Relaxed structures from a DFT study of the etch step (*N)2(*NH)SiF + H2O(g) → (*N)2SiF(OH)···*NH2 (H2O adding across the Si-N back bond (to *NH)) on β-Si3N4(0001) with 6.0 NH2 and 6.0 NH per nm²

They can include metastable forms and reference structures, such as a clean host or a free molecule. Learned potentials proposed many of the starting structures, and made any amorphous part.

A slab (FH45N68OSi45), relaxed in r2SCAN+rVV10 with the first 60 atoms held:
160
Lattice="13.1581 0 0 -6.5791 11.3953 0 0 0 25" pbc="T T F"
H 10.907 0.976 6
H 6.859 1.361 6
H 1.971 1.461 6
H 4.328 4.775 6
H 0.28 5.159 6
H 8.55 5.26 6
H -2.251 8.573 6
H 6.859 8.958 6
H 1.971 9.058 6
H 4.546 1.866 6.36
H -0.657 2.727 6.36
H 9.269 3.005 6.359
H -2.033 5.664 6.36
H 5.922 6.525 6.36
H 2.689 6.803 6.359
H 4.546 9.463 6.36
H -0.657 10.323 6.36
H -3.89 10.602 6.359
N 8.772 0 7.197
Si 10.487 0.212 7.197
Si 7.731 1.379 7.197
Si 1.52 2.207 7.197
N -0.203 2.392 7.197
N 4.609 2.426 7.197
N 8.752 2.779 7.197
N 2.193 3.798 7.197
Si 3.908 4.011 7.197
Si 1.152 5.177 7.197
Si 8.099 6.006 7.197
N -1.97 6.225 7.197
N 6.376 6.191 7.197
N 2.173 6.577 7.197
N -4.386 7.597 7.197
Si -2.672 7.809 7.197
Si 7.731 8.975 7.197
Si 1.52 9.804 7.197
N -0.203 9.989 7.197
N 4.609 10.023 7.197
N -4.406 10.375 7.197
N 4.386 0 8.649
N 10.985 1.02 8.649
N 1.97 1.372 8.649
N 6.783 1.406 8.649
Si 5.059 1.591 8.649
Si -1.152 2.42 8.649
Si 9.251 3.586 8.649
N -2.193 3.799 8.649
N 4.406 4.818 8.649
N 0.203 5.205 8.649
N 8.549 5.171 8.649
Si -1.52 5.389 8.649
Si 5.427 6.218 8.649
Si 2.672 7.384 8.649
N 4.386 7.597 8.649
N -2.173 8.617 8.649
N 1.97 8.969 8.649
N 6.782 9.003 8.649
Si 5.059 9.188 8.649
Si -1.152 10.017 8.649
Si -3.908 11.183 8.649
N 8.773 0.001 10.131
Si 10.493 0.199 10.102
Si 7.739 1.391 10.102
Si 1.507 2.216 10.086
N -0.219 2.39 10.098
N 4.616 2.414 10.096
N 8.762 2.793 10.096
N 2.192 3.803 10.124
Si 3.914 4.001 10.102
Si 1.158 5.194 10.103
Si 8.085 6.006 10.102
N -1.961 6.211 10.095
N 6.36 6.188 10.095
N 2.18 6.593 10.096
N -4.386 7.596 10.128
Si -2.666 7.797 10.103
Si 7.737 8.984 10.102
Si 1.506 9.805 10.103
N -0.22 9.99 10.095
N 4.617 10.01 10.095
N -4.4 10.388 10.095
N 1.97 1.385 11.533
N 10.989 1.001 11.559
N 6.795 1.418 11.556
Si 5.075 1.585 11.554
Si -1.164 2.404 11.561
Si 9.249 3.604 11.558
N 4.409 4.801 11.557
N 0.216 5.217 11.557
N 8.535 5.177 11.557
Si -1.504 5.389 11.56
Si 5.417 6.206 11.559
Si 2.667 7.402 11.559
N 4.386 7.596 11.649
N -2.174 8.604 11.555
N 1.952 8.975 11.557
N 6.794 9.009 11.554
Si 5.076 9.182 11.556
Si -1.165 10.004 11.557
Si -3.913 11.193 11.556
N 4.385 0 11.652
N -2.188 3.797 11.658
Si 1.537 2.241 12.947
N 4.56 2.458 12.932
N 8.752 2.727 12.938
N 6.422 6.212 12.94
N -2.015 6.261 12.937
N 2.169 6.531 12.941
N -0.158 10.013 12.937
N 4.562 10.049 12.936
N -4.44 10.348 12.935
Si 10.474 0.224 13.023
Si 7.724 1.364 13.018
N -0.15 2.4 12.951
Si 3.901 4.036 13.027
Si 1.137 5.173 13.027
Si 8.119 6.014 13.02
Si -2.685 7.835 13.024
Si 7.717 8.97 13.024
Si 1.536 9.804 13.022
N 8.768 0 13.185
N 2.192 3.803 13.159
N -4.39 7.606 13.179
H 9.506 2.683 13.622
H -0.471 3.103 13.62
H -2.417 5.631 13.63
H 2.92 6.488 13.63
H 6.08 6.887 13.625
H 4.164 9.415 13.627
H -0.518 10.659 13.636
H 4.331 1.834 13.696
H -3.782 10.428 13.705
F 2.013 1.437 14.275
N 10.91 1.128 14.429
N 6.729 1.315 14.438
N 4.313 4.915 14.443
N 0.156 5.064 14.435
N 8.685 5.184 14.426
N -2.239 8.723 14.437
N 6.717 8.884 14.431
N 2.095 8.977 14.432
H 11.89 1.322 14.577
H 6.167 2.132 14.63
H 8.373 4.233 14.561
H 5.282 5.143 14.609
H -0.511 5.799 14.614
H 1.786 8.028 14.58
H -1.254 8.881 14.593
H 6.083 9.655 14.582
H 10.463 0.82 15.28
H 7.234 1.033 15.267
H 3.823 4.634 15.284
H 0.651 4.776 15.272
H 8.621 5.718 15.281
H -2.696 8.407 15.282
H 7.227 8.668 15.277
H 2.057 9.518 15.284
H 2.164 2.835 15.639
O 2.204 3.494 16.346
H 2.15 2.984 17.158

A slab (FH45N68OSi45), relaxed in r2SCAN+rVV10 with the first 60 atoms held:
160
Lattice="13.1581 0 0 -6.5791 11.3953 0 0 0 25" pbc="T T F"
H 10.907 0.976 6
H 6.859 1.361 6
H 1.971 1.461 6
H 4.328 4.775 6
H 0.28 5.159 6
H 8.55 5.26 6
H -2.251 8.573 6
H 6.859 8.958 6
H 1.971 9.058 6
H 4.546 1.866 6.36
H -0.657 2.727 6.36
H 9.269 3.005 6.359
H -2.033 5.664 6.36
H 5.922 6.525 6.36
H 2.689 6.803 6.359
H 4.546 9.463 6.36
H -0.657 10.323 6.36
H -3.89 10.602 6.359
N 8.772 0 7.197
Si 10.487 0.212 7.197
Si 7.731 1.379 7.197
Si 1.52 2.207 7.197
N -0.203 2.392 7.197
N 4.609 2.426 7.197
N 8.752 2.779 7.197
N 2.193 3.798 7.197
Si 3.908 4.011 7.197
Si 1.152 5.177 7.197
Si 8.099 6.006 7.197
N -1.97 6.225 7.197
N 6.376 6.191 7.197
N 2.173 6.577 7.197
N -4.386 7.597 7.197
Si -2.672 7.809 7.197
Si 7.731 8.975 7.197
Si 1.52 9.804 7.197
N -0.203 9.989 7.197
N 4.609 10.023 7.197
N -4.406 10.375 7.197
N 4.386 0 8.649
N 10.985 1.02 8.649
N 1.97 1.372 8.649
N 6.783 1.406 8.649
Si 5.059 1.591 8.649
Si -1.152 2.42 8.649
Si 9.251 3.586 8.649
N -2.193 3.799 8.649
N 4.406 4.818 8.649
N 0.203 5.205 8.649
N 8.549 5.171 8.649
Si -1.52 5.389 8.649
Si 5.427 6.218 8.649
Si 2.672 7.384 8.649
N 4.386 7.597 8.649
N -2.173 8.617 8.649
N 1.97 8.969 8.649
N 6.782 9.003 8.649
Si 5.059 9.188 8.649
Si -1.152 10.017 8.649
Si -3.908 11.183 8.649
N 8.772 0.001 10.127
Si 10.493 0.2 10.105
Si 7.74 1.392 10.102
Si 1.508 2.216 10.085
N -0.218 2.388 10.1
N 4.617 2.415 10.095
N 8.763 2.794 10.097
N 2.191 3.805 10.12
Si 3.912 4 10.099
Si 1.157 5.193 10.102
Si 8.088 6.006 10.102
N -1.963 6.209 10.096
N 6.362 6.188 10.094
N 2.179 6.593 10.095
N -4.387 7.597 10.128
Si -2.666 7.797 10.103
Si 7.735 8.986 10.104
Si 1.505 9.807 10.1
N -0.221 9.99 10.096
N 4.616 10.008 10.094
N -4.402 10.39 10.096
N 1.984 1.395 11.529
N 10.989 0.996 11.562
N 6.795 1.421 11.555
Si 5.076 1.586 11.553
Si -1.157 2.394 11.57
Si 9.254 3.602 11.561
N 4.405 4.803 11.553
N 0.215 5.217 11.556
N 8.54 5.178 11.557
Si -1.504 5.386 11.561
Si 5.415 6.205 11.55
Si 2.663 7.403 11.556
N -2.177 8.604 11.555
N 1.952 8.976 11.554
N 6.792 9.011 11.559
Si 5.074 9.183 11.556
Si -1.168 10.004 11.558
Si -3.914 11.198 11.555
N 4.385 0.002 11.654
N -2.182 3.792 11.664
N 4.385 7.594 11.653
N 4.566 2.464 12.933
N 8.753 2.728 12.942
N 6.426 6.198 12.93
N -2.012 6.266 12.935
N 2.163 6.533 12.939
N -0.161 10.007 12.938
N 4.548 10.036 12.944
N -4.45 10.354 12.933
Si 10.479 0.227 13.035
Si 7.725 1.365 13.017
Si 1.552 2.243 12.952
N -0.135 2.363 12.952
Si 3.898 4.035 13.019
Si 1.132 5.172 13.025
Si 8.127 6.013 13.02
Si -2.684 7.838 13.029
Si 7.719 8.971 13.031
Si 1.532 9.809 13.016
N 8.767 0.001 13.169
N 2.193 3.813 13.162
N -4.391 7.607 13.183
H 9.509 2.69 13.626
H -2.396 5.634 13.636
H 2.907 6.505 13.633
H 6.036 6.81 13.639
H 4.048 9.41 13.578
H -0.521 10.651 13.639
H 4.31 1.838 13.687
H -0.521 2.943 13.694
H -3.809 10.454 13.714
F 2.099 1.435 14.242
N 6.731 1.305 14.434
N 4.335 4.917 14.439
N 0.15 5.085 14.434
N 8.678 5.19 14.431
N -2.249 8.725 14.439
N 2.107 8.983 14.422
N 10.902 1.106 14.456
N 6.781 8.988 14.48
H 5.846 9.367 14.452
H 6.152 2.108 14.631
H 8.385 4.239 14.592
H 5.321 5.056 14.609
H -0.505 5.828 14.622
H 1.778 8.043 14.585
H -1.275 8.892 14.634
H 11.859 1.031 14.79
H 10.292 0.873 15.229
H 6.895 8.251 15.157
H 7.225 1.012 15.266
H 3.86 4.61 15.276
H 0.607 4.759 15.273
H 8.714 5.731 15.283
H -2.772 8.506 15.274
H 2.097 9.533 15.27
H 6.97 10.688 15.518
H 0.997 0.675 15.586
O 0.301 0.143 15.985

A slab (FH45N68OSi45), relaxed in r2SCAN+rVV10 with the first 60 atoms held:
160
Lattice="13.1581 0 0 -6.5791 11.3953 0 0 0 25" pbc="T T F"
H 10.907 0.976 6
H 6.859 1.361 6
H 1.971 1.461 6
H 4.328 4.775 6
H 0.28 5.159 6
H 8.55 5.26 6
H -2.251 8.573 6
H 6.859 8.958 6
H 1.971 9.058 6
H 4.546 1.866 6.36
H -0.657 2.727 6.36
H 9.269 3.005 6.359
H -2.033 5.664 6.36
H 5.922 6.525 6.36
H 2.689 6.803 6.359
H 4.546 9.463 6.36
H -0.657 10.323 6.36
H -3.89 10.602 6.359
N 8.772 0 7.197
Si 10.487 0.212 7.197
Si 7.731 1.379 7.197
Si 1.52 2.207 7.197
N -0.203 2.392 7.197
N 4.609 2.426 7.197
N 8.752 2.779 7.197
N 2.193 3.798 7.197
Si 3.908 4.011 7.197
Si 1.152 5.177 7.197
Si 8.099 6.006 7.197
N -1.97 6.225 7.197
N 6.376 6.191 7.197
N 2.173 6.577 7.197
N -4.386 7.597 7.197
Si -2.672 7.809 7.197
Si 7.731 8.975 7.197
Si 1.52 9.804 7.197
N -0.203 9.989 7.197
N 4.609 10.023 7.197
N -4.406 10.375 7.197
N 4.386 0 8.649
N 10.985 1.02 8.649
N 1.97 1.372 8.649
N 6.783 1.406 8.649
Si 5.059 1.591 8.649
Si -1.152 2.42 8.649
Si 9.251 3.586 8.649
N -2.193 3.799 8.649
N 4.406 4.818 8.649
N 0.203 5.205 8.649
N 8.549 5.171 8.649
Si -1.52 5.389 8.649
Si 5.427 6.218 8.649
Si 2.672 7.384 8.649
N 4.386 7.597 8.649
N -2.173 8.617 8.649
N 1.97 8.969 8.649
N 6.782 9.003 8.649
Si 5.059 9.188 8.649
Si -1.152 10.017 8.649
Si -3.908 11.183 8.649
N 8.772 0.001 10.127
Si 10.493 0.2 10.105
Si 7.74 1.392 10.102
Si 1.508 2.217 10.085
N -0.218 2.389 10.1
N 4.617 2.415 10.095
N 8.763 2.794 10.097
N 2.191 3.805 10.12
Si 3.912 4 10.099
Si 1.157 5.193 10.102
Si 8.088 6.006 10.102
N -1.963 6.209 10.096
N 6.362 6.188 10.094
N 2.18 6.593 10.095
N -4.387 7.597 10.128
Si -2.666 7.797 10.103
Si 7.735 8.986 10.105
Si 1.505 9.807 10.101
N -0.221 9.99 10.096
N 4.616 10.008 10.095
N -4.402 10.39 10.096
N 1.984 1.396 11.528
Si 5.415 6.205 11.55
N 10.989 0.996 11.562
N 6.795 1.421 11.555
Si 5.076 1.586 11.553
Si -1.157 2.394 11.57
Si 9.254 3.602 11.561
N 4.404 4.803 11.553
N 0.216 5.217 11.555
N 8.541 5.178 11.557
Si -1.504 5.386 11.561
Si 2.663 7.403 11.556
N -2.177 8.604 11.555
N 1.952 8.977 11.554
N 6.792 9.01 11.558
Si 5.074 9.183 11.557
Si -1.168 10.003 11.558
Si -3.914 11.199 11.555
N 4.384 0.002 11.654
N -2.182 3.792 11.664
N 4.384 7.594 11.653
N 4.566 2.464 12.933
N 8.752 2.729 12.942
N 6.426 6.196 12.93
N -2.011 6.266 12.935
N 2.162 6.533 12.939
N -0.161 10.006 12.939
N 4.548 10.036 12.944
N -4.451 10.354 12.932
Si 10.479 0.227 13.036
Si 7.724 1.365 13.017
Si 1.552 2.243 12.952
N -0.135 2.364 12.952
Si 3.898 4.035 13.018
Si 1.132 5.172 13.025
Si 8.127 6.012 13.021
Si -2.684 7.838 13.029
Si 7.72 8.971 13.031
Si 1.532 9.809 13.016
N 8.767 0.001 13.17
N 2.193 3.813 13.162
N -4.39 7.607 13.183
H 9.508 2.69 13.626
H -2.394 5.634 13.636
H 2.906 6.507 13.634
H 6.03 6.796 13.645
H 4.048 9.41 13.578
H -0.522 10.65 13.64
H 4.313 1.838 13.688
H -0.52 2.946 13.693
H -3.813 10.457 13.715
F 2.098 1.435 14.242
N 6.73 1.306 14.435
N 4.336 4.916 14.44
N 0.15 5.083 14.434
N 8.676 5.192 14.433
N -2.249 8.723 14.44
N 2.107 8.983 14.423
H 5.849 9.372 14.448
N 10.902 1.107 14.455
N 6.784 8.992 14.482
H 6.153 2.111 14.631
H 8.386 4.241 14.599
H 5.321 5.046 14.617
H -0.505 5.826 14.626
H 1.775 8.044 14.587
H -1.275 8.89 14.637
H 11.861 1.036 14.787
H 6.882 8.24 15.146
H 10.295 0.871 15.231
H 7.224 1.013 15.267
H 3.853 4.612 15.274
H 0.604 4.749 15.271
H 8.723 5.735 15.282
H -2.774 8.508 15.274
H 2.096 9.534 15.27
H 6.973 10.691 15.523
H 0.998 0.68 15.586
O 0.302 0.148 15.986

A slab (FH45N68OSi45), relaxed in r2SCAN+rVV10 with the first 60 atoms held:
160
Lattice="13.1581 0 0 -6.5791 11.3953 0 0 0 25" pbc="T T F"
H 10.907 0.976 6
H 6.859 1.361 6
H 1.971 1.461 6
H 4.328 4.775 6
H 0.28 5.159 6
H 8.55 5.26 6
H -2.251 8.573 6
H 6.859 8.958 6
H 1.971 9.058 6
H 4.546 1.866 6.36
H -0.657 2.727 6.36
H 9.269 3.005 6.359
H -2.033 5.664 6.36
H 5.922 6.525 6.36
H 2.689 6.803 6.359
H 4.546 9.463 6.36
H -0.657 10.323 6.36
H -3.89 10.602 6.359
N 8.772 0 7.197
Si 10.487 0.212 7.197
Si 7.731 1.379 7.197
Si 1.52 2.207 7.197
N -0.203 2.392 7.197
N 4.609 2.426 7.197
N 8.752 2.779 7.197
N 2.193 3.798 7.197
Si 3.908 4.011 7.197
Si 1.152 5.177 7.197
Si 8.099 6.006 7.197
N -1.97 6.225 7.197
N 6.376 6.191 7.197
N 2.173 6.577 7.197
N -4.386 7.597 7.197
Si -2.672 7.809 7.197
Si 7.731 8.975 7.197
Si 1.52 9.804 7.197
N -0.203 9.989 7.197
N 4.609 10.023 7.197
N -4.406 10.375 7.197
N 4.386 0 8.649
N 10.985 1.02 8.649
N 1.97 1.372 8.649
N 6.783 1.406 8.649
Si 5.059 1.591 8.649
Si -1.152 2.42 8.649
Si 9.251 3.586 8.649
N -2.193 3.799 8.649
N 4.406 4.818 8.649
N 0.203 5.205 8.649
N 8.549 5.171 8.649
Si -1.52 5.389 8.649
Si 5.427 6.218 8.649
Si 2.672 7.384 8.649
N 4.386 7.597 8.649
N -2.173 8.617 8.649
N 1.97 8.969 8.649
N 6.782 9.003 8.649
Si 5.059 9.188 8.649
Si -1.152 10.017 8.649
Si -3.908 11.183 8.649
Si 10.503 0.19 10.102
Si 7.751 1.37 10.09
Si 1.507 2.186 10.146
N -0.221 2.405 10.086
N 4.628 2.423 10.091
N 8.759 2.784 10.089
N 2.19 3.781 10.134
Si 3.906 4.003 10.101
Si 1.161 5.172 10.099
Si 8.078 6.014 10.098
N -1.947 6.224 10.092
N 6.354 6.188 10.096
N 2.17 6.584 10.091
N -4.384 7.598 10.126
Si -2.664 7.806 10.104
Si 7.744 8.992 10.102
Si 1.504 9.795 10.105
N -0.219 9.991 10.096
N 4.628 10.007 10.097
N -4.391 10.392 10.102
N 2.21 11.381 10.125
N 6.826 1.374 11.539
Si 5.114 1.611 11.545
Si -1.218 2.441 11.479
Si 9.22 3.614 11.539
N 4.355 4.832 11.546
Si -1.497 5.402 11.549
N 11.007 0.997 11.569
N 1.884 1.352 11.622
N 10.935 3.825 11.61
N 0.221 5.166 11.562
N 8.513 5.18 11.552
Si 5.401 6.201 11.555
Si 2.663 7.382 11.557
N 4.38 7.595 11.648
N -2.172 8.613 11.557
N 1.945 8.957 11.559
N 6.8 8.998 11.554
Si 5.086 9.17 11.552
Si -1.171 10.025 11.558
Si -3.915 11.208 11.578
N 4.391 0.032 11.651
N -0.23 2.532 12.922
N 4.802 2.583 12.907
N 8.752 2.722 12.92
N 6.405 6.204 12.94
N -2.016 6.26 12.929
N 2.18 6.48 12.933
N -0.16 10.014 12.94
N 4.584 10.037 12.934
N -4.412 10.304 12.936
Si 10.476 0.191 13.029
Si 7.733 1.352 13.01
Si 3.902 4.019 13.02
Si 1.186 5.096 13.017
Si 8.099 6.005 13.018
Si -2.689 7.835 13.021
Si 7.723 8.953 13.024
Si 1.532 9.793 13.019
N 2.195 3.698 13.232
N 8.768 7.584 13.185
N 2.197 11.384 13.17
Si 1.603 2.032 13.259
H -0.384 3.441 13.39
H -0.74 1.941 13.585
H -2.43 5.625 13.61
H 2.934 6.453 13.62
H 6.06 6.876 13.626
H 4.191 9.403 13.628
H -0.52 10.658 13.641
H 4.559 1.954 13.662
H 9.445 2.814 13.654
H -3.754 10.396 13.702
F 2.962 1.292 13.966
N 4.289 4.939 14.436
N 0.132 5.022 14.384
N 8.656 5.16 14.428
N -2.235 8.703 14.443
N 6.724 8.868 14.435
N 2.1 8.96 14.418
N 10.996 0.993 14.467
N 6.792 1.295 14.46
H -0.526 5.77 14.54
O 0.8 1.379 14.645
H 8.245 4.254 14.602
H 5.262 5.14 14.612
H 1.792 8.011 14.57
H -1.251 8.875 14.591
H 6.1 9.645 14.599
H 6.243 2.099 14.723
H 11.905 0.815 14.879
H 1.439 0.888 15.165
H 10.31 1.205 15.173
H 0.523 4.649 15.236
H 7.264 0.892 15.256
H 3.811 4.632 15.271
H 8.63 5.727 15.265
H -2.686 8.387 15.29
H 7.237 8.638 15.276
H 2.115 9.494 15.274

A slab (FH45N68OSi45), relaxed in r2SCAN+rVV10 with the first 60 atoms held:
160
Lattice="13.1581 0 0 -6.5791 11.3953 0 0 0 25" pbc="T T F"
H 10.907 0.976 6
H 6.859 1.361 6
H 1.971 1.461 6
H 4.328 4.775 6
H 0.28 5.159 6
H 8.55 5.26 6
H -2.251 8.573 6
H 6.859 8.958 6
H 1.971 9.058 6
H 4.546 1.866 6.36
H -0.657 2.727 6.36
H 9.268 3.005 6.359
H -2.033 5.664 6.36
H 5.922 6.525 6.36
H 2.69 6.803 6.359
H 4.546 9.463 6.36
H -0.657 10.323 6.36
H -3.89 10.602 6.359
N 8.772 0 7.197
Si 10.487 0.212 7.197
Si 7.731 1.378 7.197
Si 1.52 2.207 7.197
N -0.203 2.392 7.197
N 4.609 2.426 7.197
N 8.752 2.779 7.197
N 2.193 3.798 7.197
Si 3.908 4.011 7.197
Si 1.152 5.177 7.197
Si 8.099 6.006 7.197
N -1.97 6.225 7.197
N 6.376 6.19 7.197
N 2.173 6.577 7.197
N -4.386 7.597 7.197
Si -2.672 7.809 7.197
Si 7.731 8.975 7.197
Si 1.52 9.804 7.197
N -0.203 9.989 7.197
N 4.609 10.023 7.197
N -4.406 10.375 7.197
N 4.386 0 8.649
N 10.985 1.02 8.649
N 1.97 1.372 8.649
N 6.782 1.406 8.649
Si 5.059 1.591 8.649
Si -1.152 2.42 8.649
Si 9.251 3.586 8.649
N -2.193 3.798 8.649
N 4.406 4.818 8.649
N 0.203 5.205 8.649
N 8.549 5.171 8.649
Si -1.52 5.39 8.649
Si 5.427 6.218 8.649
Si 2.672 7.384 8.649
N 4.386 7.597 8.649
N -2.173 8.617 8.649
N 1.97 8.969 8.649
N 6.782 9.003 8.649
Si 5.059 9.188 8.649
Si -1.152 10.017 8.649
Si -3.908 11.183 8.649
Si 10.503 0.19 10.102
Si 7.751 1.37 10.09
Si 1.507 2.186 10.146
N -0.221 2.405 10.086
N 4.627 2.424 10.092
N 8.759 2.784 10.089
N 2.19 3.781 10.135
Si 3.906 4.002 10.101
Si 1.16 5.172 10.1
Si 8.078 6.014 10.098
N -1.948 6.225 10.092
N 6.354 6.188 10.096
N 2.17 6.584 10.092
N -4.384 7.598 10.127
Si -2.664 7.807 10.104
Si 7.744 8.992 10.103
Si 1.504 9.795 10.105
N -0.219 9.991 10.097
N 4.628 10.007 10.098
N -4.391 10.392 10.102
N 2.21 11.382 10.125
N 6.826 1.374 11.54
Si 5.114 1.611 11.546
Si -1.218 2.441 11.479
Si 9.22 3.614 11.539
N 4.355 4.832 11.546
Si -1.498 5.402 11.549
N 11.007 0.997 11.57
N 1.883 1.351 11.622
N 10.934 3.825 11.61
N 0.221 5.166 11.563
N 8.512 5.18 11.552
Si 5.401 6.201 11.555
Si 2.663 7.382 11.557
N 4.38 7.595 11.648
N -2.172 8.613 11.558
N 1.945 8.958 11.559
N 6.8 8.998 11.555
Si 5.086 9.17 11.552
Si -1.171 10.025 11.558
Si -3.915 11.208 11.578
N 4.391 0.032 11.651
N -0.231 2.533 12.923
N 4.802 2.583 12.907
N 8.752 2.722 12.921
N 6.404 6.204 12.941
N -2.016 6.26 12.93
N 2.18 6.479 12.933
N -0.16 10.014 12.941
N 4.583 10.036 12.934
N -4.412 10.304 12.936
Si 10.476 0.191 13.029
Si 7.733 1.352 13.01
Si 3.901 4.019 13.021
Si 1.185 5.096 13.017
Si 8.099 6.005 13.018
Si -2.689 7.835 13.021
Si 7.723 8.953 13.025
Si 1.532 9.793 13.02
N 2.194 3.698 13.233
N 8.768 7.584 13.186
N 2.197 11.384 13.171
Si 1.602 2.031 13.259
H -0.384 3.444 13.389
H -0.743 1.945 13.587
H -2.431 5.625 13.61
H 2.934 6.453 13.62
H 6.059 6.874 13.627
H 4.191 9.402 13.628
H -0.52 10.658 13.641
H 4.559 1.954 13.662
H 9.446 2.813 13.654
H -3.753 10.394 13.702
F 2.962 1.294 13.968
N 4.288 4.938 14.437
N 0.132 5.023 14.384
N 8.655 5.161 14.429
N -2.235 8.702 14.444
N 6.724 8.869 14.436
N 2.1 8.959 14.419
N 10.996 0.994 14.467
N 6.792 1.295 14.461
H -0.527 5.771 14.539
O 0.797 1.371 14.641
H 8.245 4.254 14.604
H 5.262 5.139 14.614
H 1.791 8.011 14.571
H -1.25 8.873 14.589
H 6.1 9.645 14.6
H 6.243 2.099 14.723
H 11.907 0.814 14.876
H 1.436 0.877 15.159
H 10.31 1.192 15.177
H 0.521 4.651 15.237
H 7.265 0.894 15.257
H 3.81 4.632 15.272
H 8.631 5.728 15.265
H -2.681 8.38 15.291
H 7.236 8.638 15.276
H 2.115 9.494 15.275
